Li2SrO2 (P-3m1)

This crystal was modelled from Na2SrO2 (P-3m1; itself a constructed crystal) by replacing Na by Li.

Quantum ESPRESSO relaxed the cell in PBEsol, with GBRV 1.5 ultrasoft PBEsol pseudopotentials, cutoffs of 45 Ry for the orbitals and 360 Ry for the density, and Gaussian smearing of 0.02 eV. That geometry also served for the hybrid HSE06 (VASP). A copy was also relaxed with the machine-learned potential SevenNet-l3i5 and r2SCAN (VASP).

Computing times, on virtual CPUs of a shared AMD EPYC server
Method | k-points | One run
PBEsol (Quantum ESPRESSO) | 8×8×4 | 59 s on 1 CPU
r2SCAN (VASP) | 8×8×4 | not given
mBEEF (VASP) | 8×8×4 | not given
B1WC (VASP) | 5×5×2 | not given
HSE06 (VASP) | 5×5×2 | not given
RPA@r2SCAN (VASP) | n/a | not given
HSE06+BSE (VASP) | 10×10×5 | not given
SevenNet-l3i5 | n/a | under 1 s on 1 CPU
One run is the wall time to compute the 5-atom cell from scratch, at fixed geometry with those k-points, plus any analysis of its bands, orbitals and charges, which differs between methods. The time of a method with +BSE in its name includes its semilocal bands and screening, but not the run whose gap it borrows. The RPA's time for a cell covers about twenty starts of its program, on the primitive cell and several k-meshes, which count as one run.

Band gap (eV): PBEsol gives 4.21, HSE06 gives 5.82, r2SCAN gives 4.74
Formation energy (eV/atom): PBEsol gives −2.203, SevenNet-l3i5 gives −2.133, r2SCAN gives −2.360
Volume per atom (Å³): PBEsol gives 11.81, SevenNet-l3i5 gives 12.37, r2SCAN gives 11.96
Bulk modulus (GPa): SevenNet-l3i5 gives 71
Harmonic-mean electron mass (m_e): r2SCAN gives 0.745
Harmonic-mean hole mass (m_e): r2SCAN gives 1.13
Shear modulus (GPa): SevenNet-l3i5 gives 48
Debye temperature from elasticity (K): SevenNet-l3i5 gives 519

In PBEsol the gap is indirect; the valence edge is mainly O p; the conduction edge is mainly Sr d. Local-orbital PBEsol+D3 in the program SIESTA disagrees on the bulk modulus, giving 90 GPa. Excitons were added by the Bethe-Salpeter equation (HSE06+BSE, in VASP), on PBEsol bands moved rigidly to the gap of HSE06. In tests, such excitons' binding energies lay up to 35% above those of published calculations. The ions are held still. In a polar crystal their screening weakens the real binding, at times severalfold if it is well under 1 eV. The equation's k-mesh and limited bands can put its refractive index 5% off, or 10% near the absorption edge. HSE06's gap is often 1 to 3 eV too narrow in a wide-gap crystal, and about 1 eV in a thin film, which puts the excitons too low by as much, and an index up to 15% too high. In HSE06+BSE, the lowest direct exciton's binding energy is 0.62 eV, the lowest bright exciton's energy is 5.39 eV and the mean refractive index at 589 nm is 1.95. The binding energy counts from the smallest direct gap, and that exciton is bright.

At 0 K, PBEsol finds a vibration that is very soft or unstable, though PBEsol in the program VASP finds no imaginary vibration at the zone centre. The RPA's numerical error is about 5 meV per atom in a crystal with a clear gap and 15 in one without, or at times three times that, so it doesn't resolve smaller differences. In RPA@r2SCAN (VASP), at the PBEsol geometry and so with some strain energy, this crystal's formation energy from the elements is −2.368 eV/atom.

{"space_group": "P-3m1 (No. 164)", "abc_angstrom": [3.483, 3.483, 5.622], "angles": [90, 90, 120], "sites": [["O", "2d", 0.6667, 0.3333, 0.2668], ["Li", "2d", 0.3333, 0.6667, 0.3927], ["Sr", "1a", 0, 0, 0]]}

Sr has 6 O at 2.51 Å.